Relaxed structures: Rb2TeCl2Br4

In Rb2TeCl2Br4, every Rb atom was replaced by Na, Cs or Tl. Each began in the structure of Rb2TeCl2Br4, and the atoms and the lattice relaxed within its symmetry.

Rb2TeCl2Br4 (I4/m), relaxed in revPBE0 (VASP):
{"group": "I4/m", "cell": {"a": 7.915, "c": 11.037}, "sites": [["Br", "8h", 0.2351, 0.2492, 0], ["Cl", "4e", 0, 0, 0.2302], ["Rb", "4d", 0, 0.5, 0.25], ["Te", "2a", 0, 0, 0]]}

Na2TeCl2Br4 (I4/m), unstable to distortion according to a learned potential, relaxed in LDA (GPAW):
{"group": "I4/m", "cell": {"a": 7.196, "c": 9.55}, "sites": [["Br", "8h", 0.1735, 0.6832, 0.5], ["Cl", "4e", 0, 0, 0.2609], ["Na", "4d", 0, 0.5, 0.25], ["Te", "2a", 0, 0, 0]]}

Na2TeCl2Br4 (I4/m), unstable to distortion according to a learned potential, relaxed in r2SCAN (VASP) (doubtful: it relaxed to a cell whose proportions differ from the given one's by over 8%):
{"group": "I4/m", "cell": {"a": 7.806, "c": 9.214}, "sites": [["Br", "8h", 0.1605, 0.3118, 0], ["Cl", "4e", 0, 0, 0.2723], ["Na", "4d", 0, 0.5, 0.25], ["Te", "2a", 0, 0, 0]]}

Na2TeCl2Br4 (I4/m), unstable to distortion according to a learned potential, relaxed in HSE06 (VASP) (doubtful: it relaxed to a cell whose proportions differ from the given one's by over 8%):
{"group": "I4/m", "cell": {"a": 7.979, "c": 9.178}, "sites": [["Br", "8h", 0.1478, 0.3074, 0], ["Cl", "4e", 0, 0, 0.2719], ["Na", "4d", 0, 0.5, 0.25], ["Te", "2a", 0, 0, 0]]}

Cs2TeCl2Br4 (I4/mmm), relaxed in LDA (GPAW):
{"group": "I4/mmm", "cell": {"a": 7.367, "c": 10.414}, "sites": [["Br", "8h", 0.2424, 0.2424, 0.5], ["Cl", "4e", 0, 0, 0.2427], ["Cs", "4d", 0, 0.5, 0.25], ["Te", "2a", 0, 0, 0]]}

Tl2TeCl2Br4 (I4/m), unstable to distortion according to a learned potential, relaxed in LDA (GPAW):
{"group": "I4/m", "cell": {"a": 7.105, "c": 10.2}, "sites": [["Br", "8h", 0.1929, 0.7183, 0.5], ["Cl", "4e", 0, 0, 0.247], ["Te", "2a", 0, 0, 0], ["Tl", "4d", 0, 0.5, 0.25]]}

Tl2TeCl2Br4 (I4/m), unstable to distortion according to a learned potential, relaxed in r2SCAN (VASP):
{"group": "I4/m", "cell": {"a": 7.446, "c": 10.531}, "sites": [["Br", "8h", 0.2059, 0.7152, 0.5], ["Cl", "4e", 0, 0, 0.2417], ["Te", "2a", 0, 0, 0], ["Tl", "4d", 0, 0.5, 0.25]]}

Tl2TeCl2Br4 (I4/m), unstable to distortion according to a learned potential, relaxed in revPBE0 (VASP):
{"group": "I4/m", "cell": {"a": 7.814, "c": 10.996}, "sites": [["Br", "8h", 0.1924, 0.2895, 0], ["Cl", "4e", 0, 0, 0.2307], ["Te", "2a", 0, 0, 0], ["Tl", "4d", 0, 0.5, 0.25]]}

Tl2TeCl2Br4 (I4/m), unstable to distortion according to a learned potential, relaxed in HSE06 (VASP):
{"group": "I4/m", "cell": {"a": 7.558, "c": 10.657}, "sites": [["Br", "8h", 0.2101, 0.2891, 0], ["Cl", "4e", 0, 0, 0.2374], ["Te", "2a", 0, 0, 0], ["Tl", "4d", 0, 0.5, 0.25]]}

Tl2TeCl2Br4 (I4/m), unstable to distortion according to a learned potential, relaxed in vdW-DF-C09 (SIESTA):
{"group": "I4/m", "cell": {"a": 7.256, "c": 10.384}, "sites": [["Br", "8h", 0.1979, 0.7251, 0.5], ["Cl", "4e", 0, 0, 0.2489], ["Te", "2a", 0, 0, 0], ["Tl", "4d", 0, 0.5, 0.25]]}

Cs2TeCl2Br4 (I4/mmm), held on the lattice of Rb2TeCl2Br4, relaxed in PBEsol (our DFT code):
{"group": "I4/mmm", "cell": {"a": 7.508, "c": 10.469}, "sites": [["Br", "8h", 0.2456, 0.2456, 0.5], ["Cl", "4e", 0, 0, 0.2427], ["Cs", "4d", 0, 0.5, 0.25], ["Te", "2a", 0, 0, 0]]}

Cs2TeCl2Br4 (I4/mmm), held on the lattice of Rb2TeCl2Br4, relaxed in LDA (GPAW):
{"group": "I4/mmm", "cell": {"a": 7.317, "c": 10.046}, "sites": [["Br", "8h", 0.2413, 0.2413, 0.5], ["Cl", "4e", 0, 0, 0.2504], ["Cs", "4d", 0, 0.5, 0.25], ["Te", "2a", 0, 0, 0]]}

Cs2TeCl2Br4 (I4/mmm), held on the lattice of Rb2TeCl2Br4, relaxed in r2SCAN (VASP):
{"group": "I4/mmm", "cell": {"a": 7.622, "c": 10.497}, "sites": [["Br", "8h", 0.2482, 0.2482, 0.5], ["Cl", "4e", 0, 0, 0.2425], ["Cs", "4d", 0, 0.5, 0.25], ["Te", "2a", 0, 0, 0]]}

Cs2TeCl2Br4 (I4/mmm), held on the lattice of Rb2TeCl2Br4, relaxed in HSE06 (VASP):
{"group": "I4/mmm", "cell": {"a": 7.686, "c": 10.698}, "sites": [["Br", "8h", 0.2482, 0.2482, 0], ["Cl", "4e", 0, 0, 0.2366], ["Cs", "4d", 0, 0.5, 0.25], ["Te", "2a", 0, 0, 0]]}
